Relaxed crystal structures

BaLaNbO5 (P63/mmc), relaxed in r2SCAN:
{"group": "P6_3/mmc", "cell": {"a": 6.105, "c": 8.446}, "sites": [["Ba", "2a", 0, 0, 0], ["La", "2c", "1/3", "2/3", 0.25], ["Nb", "2d", "1/3", "2/3", 0.75], ["O", "4f", "1/3", "2/3", 0.5095], ["O", "6h", 0.8428, 0.6856, 0.25]]}

BaLaNbO5 (P21/c), relaxed in r2SCAN:
{"group": "P2_1/c", "cell": {"a": 9.598, "b": 6, "c": 8.148, "beta": 101.81}, "sites": [["Ba", "4e", 0.3363, 0.7492, 0.4648], ["La", "4e", 0.0401, 0.2689, 0.3804], ["Nb", "4e", 0.3424, 0.249, 0.205], ["O", "4e", 0.1885, 0.453, 0.1408], ["O", "4e", 0.2163, 1.0119, 0.2145], ["O", "4e", 0.49, 0.5081, 0.2376], ["O", "4e", 0.3506, 0.2898, 0.464], ["O", "4e", 0.0656, 0.6559, 0.3921]]}

BaLaNbO5 (Pna21), relaxed in r2SCAN:
{"group": "Pna2_1", "cell": {"a": 7.42, "b": 10.909, "c": 5.776}, "sites": [["Ba", "4a", 0.3117, 0.9113, 0.75], ["La", "4a", 0.0119, 0.2168, 0.7413], ["Nb", "4a", 0.1818, 0.0727, 0.2522], ["O", "4a", 0.3256, 0.114, 0.5133], ["O", "4a", 0.3125, 0.1542, 0.0109], ["O", "4a", 0.0176, 0.1994, 0.3312], ["O", "4a", 0.2797, 0.8961, 0.2258], ["O", "4a", 0.9992, 0.0266, -0.0136]]}

BaLaNbO5 (P4/nmm), relaxed in r2SCAN:
{"group": "P4/nmm", "origin": 2, "cell": {"a": 5.848, "c": 7.764}, "sites": [["Ba", "2a", 0.75, 0.25, 0], ["La", "2b", 0.75, 0.25, 0.5], ["Nb", "2c", 0.25, 0.25, 0.2519], ["O", "2c", 0.25, 0.25, 0.0139], ["O", "8j", 0.0225, 0.0225, 0.3129]]}

BaLaNbO5 (P3), relaxed in r2SCAN:
{"group": "P3", "cell": {"a": 5.844, "c": 11.871}, "sites": [["La", "1c", "2/3", "1/3", 0.967], ["Nb", "1a", 0, 0, 0.0613], ["Ba", "1b", "1/3", "2/3", 0.1591], ["La", "1c", "2/3", "1/3", 0.2862], ["Ba", "1a", 0, 0, 0.4171], ["Nb", "1b", "1/3", "2/3", 0.5104], ["Ba", "1c", "2/3", "1/3", 0.6139], ["Nb", "1a", 0, 0, 0.7224], ["La", "1b", "1/3", "2/3", 0.8264], ["O", "3d", 0.0821, 0.3338, -0.0196], ["O", "3d", 0.3142, 0.2061, 0.1613], ["O", "3d", 0.5247, 0.98, 0.418], ["O", "3d", 0.6672, 0.8009, 0.6091], ["O", "3d", 0.3245, 0.238, 0.7945]]}

BaLaNbO5 (P-1), relaxed in r2SCAN:
{"group": "P-1", "cell": {"a": 8.175, "b": 5.787, "c": 6.03, "alpha": 62.85, "beta": 92.52, "gamma": 88.71}, "sites": [["Ba", "2i", 0.6102, 0.3317, 0.3042], ["La", "2i", 0.1127, 0.3488, 0.3396], ["Nb", "2i", 0.2046, 0.9675, 0.0615], ["O", "2i", 0.0035, 0.2176, 0.024], ["O", "2i", 0.3329, 0.1207, 0.2199], ["O", "2i", 0.3314, 0.6529, 0.1425], ["O", "2i", 0.1182, 0.733, 0.4327], ["O", "2i", 0.272, 0.1417, 0.7319]]}

BaLaNbO5 (P21/c), relaxed in r2SCAN:
{"group": "P2_1/c", "cell": {"a": 8.147, "b": 6.109, "c": 10.035, "beta": 88.62}, "sites": [["Ba", "4e", 0.3919, 0.5476, 0.8212], ["La", "4e", 0.1079, 0.0312, 0.6623], ["Nb", "4e", 0.2067, 0.0343, 0.988], ["O", "4e", 0.0017, 0.9039, 0.8825], ["O", "4e", 0.3284, -0.0183, 0.8287], ["O", "4e", 0.3355, 0.2174, 0.0963], ["O", "4e", 0.1261, 0.3369, 0.9067], ["O", "4e", 0.2674, 0.7689, 0.0754]]}

BaLaNbO5 (P1), relaxed in r2SCAN:
{"group": "P1", "cell": {"a": 5.848, "b": 5.886, "c": 19.995, "alpha": 90.39, "beta": 89.21, "gamma": 120.49}, "sites": [["La", "1a", 0, 0, 0.0175], ["La", "1a", 0.3171, 0.6552, 0.9892], ["La", "1a", 0.6849, 0.326, 0.1126], ["La", "1a", 0.6499, 0.3334, 0.8931], ["La", "1a", 0.3421, 0.6646, 0.5713], ["Ba", "1a", 0.0157, 0.9923, 0.2302], ["Ba", "1a", 0.6801, 0.3243, 0.3134], ["Ba", "1a", 1.0158, 0.9933, 0.4426], ["Ba", "1a", 0.6749, 0.3291, 0.6917], ["Ba", "1a", 0.3387, 0.6632, 0.7802], ["Nb", "1a", 0.3527, 0.6623, 0.1592], ["Nb", "1a", 0.3465, 0.6578, 0.3798], ["Nb", "1a", 0.6814, 0.3262, 0.5034], ["Nb", "1a", 1.0072, 0.9953, 0.6279], ["Nb", "1a", 0.0128, 0.9921, 0.847], ["O", "1a", 0.8021, 0.3243, -0.0007], ["O", "1a", 0.2853, 0.3621, 0.0846], ["O", "1a", 0.6473, 0.8804, 0.0884], ["O", "1a", 0.1295, 0.757, 0.0908], ["O", "1a", 0.4708, 0.9853, 0.2039], ["O", "1a", 0.016, 0.4404, 0.2001], ["O", "1a", 0.5563, 0.5395, 0.2023], ["O", "1a", 0.2136, 0.3355, 0.3375], ["O", "1a", 0.6732, 0.854, 0.3379], ["O", "1a", 0.1547, 0.7872, 0.339], ["O", "1a", 0.4933, 0.9854, 0.4552], ["O", "1a", 0.0332, 0.4648, 0.4575], ["O", "1a", 0.559, 0.5053, 0.4473], ["O", "1a", 0.8918, 0.6527, 0.5614], ["O", "1a", 0.3537, 0.2213, 0.5605], ["O", "1a", 0.7878, 0.102, 0.5633], ["O", "1a", 0.1397, 0.3264, 0.6679], ["O", "1a", 0.6773, 0.7898, 0.6697], ["O", "1a", 0.2139, 0.8634, 0.6646], ["O", "1a", 0.8665, 0.6614, 0.8029], ["O", "1a", 0.3315, 0.1758, 0.7967], ["O", "1a", 0.8169, 0.1364, 0.8108], ["O", "1a", 0.2014, 0.2982, 0.9176], ["O", "1a", 0.72, 0.7885, 0.9228], ["O", "1a", 0.226, 0.8737, 0.911]]}

BaLaNbO5 (P1), relaxed in r2SCAN:
{"group": "P1", "cell": {"a": 5.903, "b": 5.917, "c": 28.578, "alpha": 89.98, "beta": 84.02, "gamma": 120.33}, "sites": [["La", "1a", 0.648, 0.324, 0.026], ["La", "1a", 0.9558, 0.9589, 0.1144], ["La", "1a", 0.1379, -0.0241, 0.8787], ["La", "1a", 0.2858, 0.6202, 0.0912], ["La", "1a", 0.8115, 0.3293, 0.903], ["La", "1a", 0.6013, 0.2647, 0.1792], ["La", "1a", 0.5215, 0.7246, 0.814], ["Ba", "1a", 0.8804, 0.9011, 0.2609], ["Ba", "1a", 0.2227, 0.0637, 0.7329], ["Ba", "1a", 0.507, 0.2132, 0.3201], ["Ba", "1a", 0.6, 0.7543, 0.6725], ["Ba", "1a", 0.7802, 0.8487, 0.4106], ["Ba", "1a", 0.3305, 0.1212, 0.5827], ["Ba", "1a", 0.0559, 0.4853, 0.4966], ["Nb", "1a", 0.0387, -0.018, -0.0037], ["Nb", "1a", 0.2472, 0.5888, 0.2119], ["Nb", "1a", 0.8322, 0.3664, 0.7815], ["Nb", "1a", 0.1427, 0.5308, 0.3656], ["Nb", "1a", 0.9667, 0.4384, 0.6277], ["Nb", "1a", 0.4183, 0.167, 0.4531], ["Nb", "1a", 0.693, 0.8034, 0.54], ["O", "1a", 0.2038, 0.276, 0.0445], ["O", "1a", 0.8873, 0.68, 0.959], ["O", "1a", 0.7207, 0.7655, 0.0484], ["O", "1a", 0.3608, 0.156, 0.9524], ["O", "1a", 0.2187, 0.8662, 0.0405], ["O", "1a", 0.8754, 0.1563, 0.9713], ["O", "1a", 0.765, 0.2907, 0.0988], ["O", "1a", 0.2573, 0.6577, 0.8835], ["O", "1a", 0.2155, 0.309, 0.16], ["O", "1a", 0.8318, 0.6045, 0.8385], ["O", "1a", 0.5681, 0.826, 0.1623], ["O", "1a", 0.4544, 0.1204, 0.8192], ["O", "1a", 0.0505, 0.6947, 0.1642], ["O", "1a", 0.9198, 0.1561, 0.8347], ["O", "1a", 0.3443, 0.901, 0.2433], ["O", "1a", 0.7448, 0.0674, 0.7465], ["O", "1a", 0.8949, 0.3567, 0.2407], ["O", "1a", 0.1945, 0.5788, 0.7585], ["O", "1a", 0.4338, 0.4583, 0.2422], ["O", "1a", 0.6899, 0.5321, 0.7486], ["O", "1a", 1.0138, 0.2173, 0.3369], ["O", "1a", 0.1058, 0.7518, 0.6567], ["O", "1a", 0.487, 0.7161, 0.3371], ["O", "1a", 0.6229, 0.2593, 0.656], ["O", "1a", 0.9881, 0.6884, 0.3367], ["O", "1a", 0.1187, 0.2767, 0.6561], ["O", "1a", 0.2769, 0.8549, 0.4172], ["O", "1a", 0.8348, 0.1167, 0.5758], ["O", "1a", 0.7703, 0.3384, 0.4174], ["O", "1a", 0.3451, 0.6308, 0.5757], ["O", "1a", 0.2871, 0.3452, 0.4171], ["O", "1a", 0.8306, 0.6292, 0.5761], ["O", "1a", 0.5595, 0.4862, 0.4966], ["O", "1a", 0.0602, -0.0122, 0.4966], ["O", "1a", 0.558, -0.0161, 0.4964]]}

BaLaNbO5 (P-1), relaxed in r2SCAN:
{"group": "P-1", "cell": {"a": 5.835, "b": 11.686, "c": 20.109, "alpha": 89.64, "beta": 90.45, "gamma": 119.85}, "sites": [["La", "2i", 0.3152, 0.0785, 0.0111], ["La", "2i", 0.6624, 0.4139, 0.9782], ["La", "2i", -0.0167, 0.2308, 0.1081], ["La", "2i", 0.9906, 0.2295, 0.8879], ["La", "2i", 0.6663, 0.4185, 0.5648], ["Ba", "2i", 0.324, 0.0783, 0.227], ["Ba", "2i", 0.0052, 0.2519, 0.3085], ["Ba", "2i", 0.3312, 0.0845, 0.4376], ["Ba", "2i", 1.0037, 0.2496, 0.6867], ["Ba", "2i", 0.6608, 0.4084, 0.7724], ["Nb", "2i", 0.6672, 0.4184, 0.1468], ["Nb", "2i", 0.6666, 0.4191, 0.3775], ["Nb", "2i", 0.0043, 0.2511, 0.4995], ["Nb", "2i", 0.3364, 0.0843, 0.6237], ["Nb", "2i", 0.3326, 0.0815, 0.8378], ["O", "2i", 0.003, 0.167, 0.9981], ["O", "2i", 0.6277, 0.273, 0.0724], ["O", "2i", 0.9457, 0.5516, 0.0713], ["O", "2i", 0.4043, 0.4313, 0.0766], ["O", "2i", 0.77, 0.5784, 0.1911], ["O", "2i", 0.3525, 0.3055, 0.1924], ["O", "2i", 0.9013, 0.3713, 0.1884], ["O", "2i", 0.5505, 0.2608, 0.3334], ["O", "2i", 1.0068, 0.5221, 0.3413], ["O", "2i", 0.4764, 0.4892, 0.3346], ["O", "2i", 0.7648, 0.5802, 0.4485], ["O", "2i", 0.3233, 0.3221, 0.4408], ["O", "2i", 0.8747, 0.366, 0.4514], ["O", "2i", 0.1891, 0.9104, 0.5552], ["O", "2i", 0.6864, 0.1956, 0.5547], ["O", "2i", 0.149, 0.1609, 0.5531], ["O", "2i", 0.4765, 0.2528, 0.6605], ["O", "2i", 0.0154, 0.9909, 0.6659], ["O", "2i", 0.5332, 0.0207, 0.6646], ["O", "2i", 0.2102, 0.916, 0.7945], ["O", "2i", 0.6743, 0.1766, 0.7973], ["O", "2i", 0.1623, 0.1594, 0.7908], ["O", "2i", 0.4456, 0.2377, 0.9065], ["O", "2i", -0.006, 0.9883, 0.8955], ["O", "2i", 0.4999, 0.0195, 0.9136]]}

BaLaNbO5 (P1), relaxed in r2SCAN:
{"group": "P1", "cell": {"a": 5.828, "b": 11.701, "c": 20.124, "alpha": 89.64, "beta": 90.28, "gamma": 119.92}, "sites": [["La", "1a", 0.315, 0.079, 0.011], ["La", "1a", 0.6835, 0.9216, 0.989], ["La", "1a", 0.6605, 0.4141, 0.9778], ["La", "1a", 0.3364, 0.5863, 0.0221], ["La", "1a", 0.9809, 0.2304, 0.1077], ["La", "1a", 0.017, 0.7701, 0.8917], ["La", "1a", 0.9898, 0.2295, 0.8876], ["La", "1a", 0.008, 0.7713, 0.1118], ["La", "1a", 0.664, 0.4169, 0.5675], ["La", "1a", 0.6665, 0.9175, 0.5667], ["Ba", "1a", 0.3186, 0.0778, 0.2288], ["Ba", "1a", 0.6781, 0.9224, 0.7732], ["Ba", "1a", 0.6611, 0.4089, 0.774], ["Ba", "1a", 0.3372, 0.5921, 0.2279], ["Ba", "1a", 0.002, 0.2546, 0.3072], ["Ba", "1a", -0.0071, 0.7489, 0.3127], ["Ba", "1a", 0.3337, 0.0859, 0.4392], ["Ba", "1a", 0.3345, 0.5843, 0.4393], ["Ba", "1a", 1.0049, 0.2518, 0.6864], ["Ba", "1a", 0.9964, 0.7467, 0.691], ["Nb", "1a", 0.6655, 0.4187, 0.1461], ["Nb", "1a", 0.3328, 0.582, 0.8536], ["Nb", "1a", 0.3324, 0.0818, 0.8374], ["Nb", "1a", 0.6652, 0.9188, 0.1623], ["Nb", "1a", 0.6661, 0.417, 0.3757], ["Nb", "1a", 0.6634, 0.9183, 0.3779], ["Nb", "1a", 0.0012, 0.2516, 0.4994], ["Nb", "1a", 0.0026, 0.7511, 0.5004], ["Nb", "1a", 0.3336, 0.0825, 0.6227], ["Nb", "1a", 0.3321, 0.5836, 0.6242], ["O", "1a", 0.0027, 0.1669, 0.9975], ["O", "1a", 0.996, 0.8339, 0.0016], ["O", "1a", 0.6275, 0.2736, 0.0714], ["O", "1a", 0.3715, 0.7272, 0.9278], ["O", "1a", 0.9431, 0.5526, 0.0703], ["O", "1a", 0.0542, 0.4483, 0.9288], ["O", "1a", 0.4016, 0.4305, 0.0759], ["O", "1a", 0.5966, 0.57, 0.9232], ["O", "1a", 0.7667, 0.5785, 0.1902], ["O", "1a", 0.2314, 0.4223, 0.8091], ["O", "1a", 0.3503, 0.3049, 0.1916], ["O", "1a", 0.6474, 0.6955, 0.8075], ["O", "1a", 0.9007, 0.372, 0.187], ["O", "1a", 0.0986, 0.6291, 0.8121], ["O", "1a", 0.213, 0.917, 0.7938], ["O", "1a", 0.7861, 0.0841, 0.2053], ["O", "1a", 0.675, 0.1772, 0.7965], ["O", "1a", 0.3221, 0.8237, 0.2027], ["O", "1a", 0.1608, 0.1583, 0.7899], ["O", "1a", 0.8365, 0.8415, 0.2092], ["O", "1a", 0.4456, 0.2388, 0.9052], ["O", "1a", 0.5517, 0.7624, 0.0937], ["O", "1a", 0.9933, 0.9882, 0.8949], ["O", "1a", 0.0033, 0.0117, 0.1041], ["O", "1a", 0.5004, 0.0205, 0.9131], ["O", "1a", 0.498, 0.9805, 0.0861], ["O", "1a", 0.5344, 0.2564, 0.3338], ["O", "1a", 0.5284, 0.7559, 0.3374], ["O", "1a", 0.9888, 0.5126, 0.3334], ["O", "1a", 0.9857, 0.0164, 0.3359], ["O", "1a", 0.4739, 0.4836, 0.3339], ["O", "1a", 0.4622, 0.9804, 0.3378], ["O", "1a", 0.8181, 0.5898, 0.4478], ["O", "1a", 0.8126, 0.0872, 0.4499], ["O", "1a", 0.3464, 0.3242, 0.4519], ["O", "1a", 0.3495, 0.8224, 0.4549], ["O", "1a", 0.8715, 0.3486, 0.4473], ["O", "1a", 0.8727, 0.8482, 0.449], ["O", "1a", 0.2213, 0.4149, 0.5588], ["O", "1a", 0.2227, 0.9161, 0.5581], ["O", "1a", 0.6776, 0.1992, 0.556], ["O", "1a", 0.6775, 0.6966, 0.5582], ["O", "1a", 0.1104, 0.1397, 0.5579], ["O", "1a", 0.1071, 0.6371, 0.5586], ["O", "1a", 0.4691, 0.251, 0.6606], ["O", "1a", 0.4619, 0.7497, 0.6635], ["O", "1a", 1.0045, 0.4823, 0.6657], ["O", "1a", 1.0054, 0.9794, 0.6632], ["O", "1a", 0.5393, 0.5193, 0.6641], ["O", "1a", 0.5503, 0.0223, 0.6602]]}

BaLaNbO5 (P212121), relaxed in r2SCAN:
{"group": "P2_12_12_1", "cell": {"a": 7.558, "b": 10.858, "c": 5.752}, "sites": [["Ba", "4a", 0.5659, 0.917, 0.5167], ["La", "4a", 0.2491, 0.2193, 0.4994], ["Nb", "4a", 0.4259, 0.0742, 0.0195], ["O", "4a", 0.6021, 0.1238, 0.2418], ["O", "4a", 0.5198, 0.1401, 0.7389], ["O", "4a", 0.275, 0.2086, 0.0884], ["O", "4a", 0.5292, 0.8954, 1.0182], ["O", "4a", 0.227, -0.0018, 0.8191]]}

Ba2La4Nb2O13 (P-1), relaxed in r2SCAN:
{"group": "P-1", "cell": {"a": 5.906, "b": 11.833, "c": 11.259, "alpha": 74.05, "beta": 90.8, "gamma": 119.63}, "sites": [["La", "2i", 0.3099, 0.0731, 0.0214], ["La", "2i", 0.6824, 0.4319, 0.9544], ["La", "2i", 0.9198, 0.163, 0.1999], ["La", "2i", 0.0632, 0.2981, 0.792], ["Ba", "2i", 0.169, 0.9258, 0.4318], ["Ba", "2i", 0.7921, 0.543, 0.5806], ["Nb", "2i", 0.5806, 0.3276, 0.2687], ["Nb", "2i", 0.4328, 0.181, 0.6968], ["O", "2i", 0.0026, 0.1623, 0.9961], ["O", "2i", 0.5992, 0.2332, 0.1276], ["O", "2i", 0.9006, 0.513, 0.1274], ["O", "2i", 0.3586, 0.3788, 0.1376], ["O", "2i", 0.6444, 0.4592, 0.3493], ["O", "2i", 0.2476, 0.1804, 0.3528], ["O", "2i", 0.8104, 0.2673, 0.3407], ["O", "2i", 0.3483, 0.045, 0.6161], ["O", "2i", 0.7985, 0.3013, 0.6223], ["O", "2i", 0.2953, 0.2893, 0.6055], ["O", "2i", 0.498, 0.296, 0.8238], ["O", "2i", 0.0608, 0.0551, 0.8003], ["O", "2i", 0.5501, 0.0744, 0.8413]]}

Ba3LaNb3O12 (P-1), relaxed in r2SCAN:
{"group": "P-1", "cell": {"a": 5.78, "b": 11.483, "c": 9.937, "alpha": 90.05, "beta": 73.65, "gamma": 119.92}, "sites": [["La", "2i", 0.5659, 0.393, 0.1414], ["Ba", "2i", 0.2749, 0.3166, 0.5888], ["Ba", "2i", 0.4201, 0.1058, 0.8658], ["Ba", "2i", 0.7281, 0.1805, 0.4085], ["Nb", "2i", 0.8381, 0.461, 0.7374], ["Nb", "2i", 0.0034, 0.2519, 0.9989], ["Nb", "2i", 0.1587, 0.04, 0.2681], ["O", "2i", 0.7728, 0.3171, 0.6395], ["O", "2i", 0.234, 0.571, 0.6634], ["O", "2i", 0.7294, 0.5571, 0.6437], ["O", "2i", 0.8305, 0.5901, 0.8972], ["O", "2i", 0.3921, 0.3463, 0.8615], ["O", "2i", 0.9045, 0.3694, 0.9012], ["O", "2i", 0.1156, 0.8983, 0.1137], ["O", "2i", 0.6127, 0.1693, 0.1292], ["O", "2i", 0.1062, 0.1546, 0.1118], ["O", "2i", 0.2515, 0.1951, 0.3532], ["O", "2i", 0.7727, 0.938, 0.3561], ["O", "2i", 0.2718, 0.9498, 0.3616]]}

BaLaNbO5 (P21/c), relaxed in r2SCAN+rVV10:
{"group": "P2_1/c", "cell": {"a": 9.549, "b": 5.957, "c": 8.138, "beta": 101.91}, "sites": [["Ba", "4e", 0.3367, 0.7495, 0.4646], ["La", "4e", 0.0392, 0.2671, 0.3809], ["Nb", "4e", 0.3416, 0.2487, 0.2067], ["O", "4e", 0.1876, 0.4554, 0.1411], ["O", "4e", 0.2146, 0.0095, 0.2121], ["O", "4e", 0.4905, 0.5093, 0.2386], ["O", "4e", 0.3496, 0.2875, 0.463], ["O", "4e", 0.0664, 0.6572, 0.3922]]}

BaLaNbO5 (P21/c), relaxed in r2SCAN:
{"group": "P2_1/c", "cell": {"a": 15.143, "b": 5.689, "c": 5.691, "beta": 91.38}, "sites": [["Ba", "4e", 0.4084, 0.5019, 0.2472], ["La", "4e", 0.0816, 0.4838, 0.2624], ["Nb", "4e", 0.2705, 0.0024, 0.2482], ["O", "4e", -0.0077, 0.2531, -0.0029], ["O", "4e", 0.1509, 0.0559, 0.2098], ["O", "4e", 0.4104, 0.9814, 0.2326], ["O", "4e", 0.2892, 0.2555, 0.9822], ["O", "4e", 0.2702, 0.7553, -0.0287]]}

BaLaNbO5 (P21/c), relaxed in r2SCAN:
{"group": "P2_1/c", "cell": {"a": 12.508, "b": 5.968, "c": 13.09, "beta": 93.01}, "sites": [["Ba", "4e", 0.1229, 0.002, 0.2385], ["Ba", "4e", 0.1392, 0.5052, 0.0452], ["La", "4e", 0.3687, 0.5109, 0.5503], ["La", "4e", 0.4347, 0.0186, 0.3655], ["Nb", "4e", 0.1329, 0.0069, 0.8985], ["Nb", "4e", 0.3233, 0.0269, 0.7635], ["O", "4e", 0.0387, 0.2454, 0.8943], ["O", "4e", 0.0439, 0.7443, 0.383], ["O", "4e", 0.1559, 0.0231, 0.7457], ["O", "4e", 0.1727, 0.5408, 0.5397], ["O", "4e", 0.2751, 0.2201, 0.903], ["O", "4e", 0.2893, 0.7167, 0.365], ["O", "4e", 0.3178, 0.1689, 0.209], ["O", "4e", 0.3386, 0.6207, 0.1394], ["O", "4e", 0.4713, 0.0575, 0.8032], ["O", "4e", 0.4958, 0.2374, 0.5099]]}

BaLaTaO5 (P21/c), relaxed in r2SCAN:
{"group": "P2_1/c", "cell": {"a": 12.492, "b": 5.971, "c": 13.123, "beta": 93.01}, "sites": [["Ba", "4e", 0.1212, 0.0024, 0.2378], ["Ba", "4e", 0.1378, 0.505, 0.0455], ["La", "4e", 0.3694, 0.5128, 0.5524], ["La", "4e", 0.4356, 0.0171, 0.3655], ["Ta", "4e", 0.1349, 0.0044, 0.8986], ["Ta", "4e", 0.3228, 0.0292, 0.7638], ["O", "4e", 0.0398, 0.2431, 0.8945], ["O", "4e", 0.0441, 0.7456, 0.3829], ["O", "4e", 0.1562, 0.0223, 0.7456], ["O", "4e", 0.1734, 0.5413, 0.5399], ["O", "4e", 0.2753, 0.2158, 0.9013], ["O", "4e", 0.2881, 0.7167, 0.3645], ["O", "4e", 0.3178, 0.1678, 0.2092], ["O", "4e", 0.3393, 0.6191, 0.1396], ["O", "4e", 0.4717, 0.0571, 0.803], ["O", "4e", 0.4953, 0.2373, 0.5098]]}

BaLaTaO5 (P-1), relaxed in r2SCAN:
{"group": "P-1", "cell": {"a": 5.831, "b": 11.675, "c": 20.171, "alpha": 89.65, "beta": 90.42, "gamma": 119.9}, "sites": [["La", "2i", 0.3143, 0.0778, 0.0118], ["La", "2i", 0.6614, 0.4132, 0.9778], ["La", "2i", -0.0153, 0.2315, 0.1084], ["La", "2i", 0.9918, 0.2302, 0.8873], ["La", "2i", 0.6616, 0.4162, 0.5686], ["Ba", "2i", 0.3233, 0.0784, 0.2282], ["Ba", "2i", 0.004, 0.2519, 0.3065], ["Ba", "2i", 0.3316, 0.0842, 0.4364], ["Ba", "2i", 1.0018, 0.2483, 0.688], ["Ba", "2i", 0.6596, 0.4082, 0.7714], ["Ta", "2i", 0.6683, 0.4184, 0.1455], ["Ta", "2i", 0.6667, 0.4183, 0.3792], ["Ta", "2i", 0.005, 0.252, 0.4995], ["Ta", "2i", 0.3341, 0.0825, 0.6216], ["Ta", "2i", 0.3335, 0.0815, 0.8391], ["O", "2i", 0.0056, 0.1688, 0.9979], ["O", "2i", 0.6262, 0.2736, 0.0728], ["O", "2i", 0.9448, 0.5493, 0.0716], ["O", "2i", 0.4079, 0.4328, 0.0765], ["O", "2i", 0.7689, 0.5786, 0.1905], ["O", "2i", 0.3525, 0.305, 0.1916], ["O", "2i", 0.9034, 0.372, 0.188], ["O", "2i", 0.5471, 0.2611, 0.3332], ["O", "2i", 1.0062, 0.5214, 0.3411], ["O", "2i", 0.4769, 0.4901, 0.336], ["O", "2i", 0.7762, 0.5818, 0.4479], ["O", "2i", 0.3313, 0.3245, 0.4427], ["O", "2i", 0.8743, 0.3618, 0.4495], ["O", "2i", 0.1858, 0.9121, 0.555], ["O", "2i", 0.6836, 0.1919, 0.5539], ["O", "2i", 0.1526, 0.1617, 0.5529], ["O", "2i", 0.4781, 0.2523, 0.6597], ["O", "2i", 0.0152, 0.9917, 0.6658], ["O", "2i", 0.5306, 0.0194, 0.6644], ["O", "2i", 0.2102, 0.9157, 0.7952], ["O", "2i", 0.6751, 0.1761, 0.7978], ["O", "2i", 0.1633, 0.1595, 0.7914], ["O", "2i", 0.4489, 0.2368, 0.9066], ["O", "2i", -0.004, 0.9891, 0.8961], ["O", "2i", 0.4986, 0.0188, 0.9138]]}

BaLaNbO5 (P4/nmm), relaxed in r2SCAN+rVV10:
{"group": "P4/nmm", "origin": 2, "cell": {"a": 5.733, "c": 9.395}, "sites": [["Ba", "2c", 0.25, 0.25, 0.3094], ["La", "2a", 0.75, 0.25, 0], ["Nb", "2c", 0.25, 0.25, 0.7768], ["O", "2c", 0.25, 0.25, 0.5843], ["O", "8j", 0.02, 0.02, 0.8444]]}
